Relaxed crystal structures

ScRhO3 (P21/c), relaxed in r2SCAN:
{"group": "P2_1/c", "cell": {"a": 7.466, "b": 7.45, "c": 10.293, "beta": 133.11}, "sites": [["Sc", "4e", 0.0639, 0.2342, 0.2891], ["Sc", "4e", 0.432, 0.7409, 0.7252], ["Rh", "2a", 0, 0, 0], ["Rh", "2b", 0.5, 0, 0], ["Rh", "2c", 0, 0, 0.5], ["Rh", "2d", 0.5, 0, 0.5], ["O", "4e", 0.0734, 0.7483, 0.9643], ["O", "4e", 0.1471, 0.5452, 0.7535], ["O", "4e", 0.2139, 0.5985, 0.2535], ["O", "4e", 0.2923, 0.1009, 0.5456], ["O", "4e", 0.3484, 0.0361, 0.1081], ["O", "4e", 0.4251, 0.25, 0.3899]]}
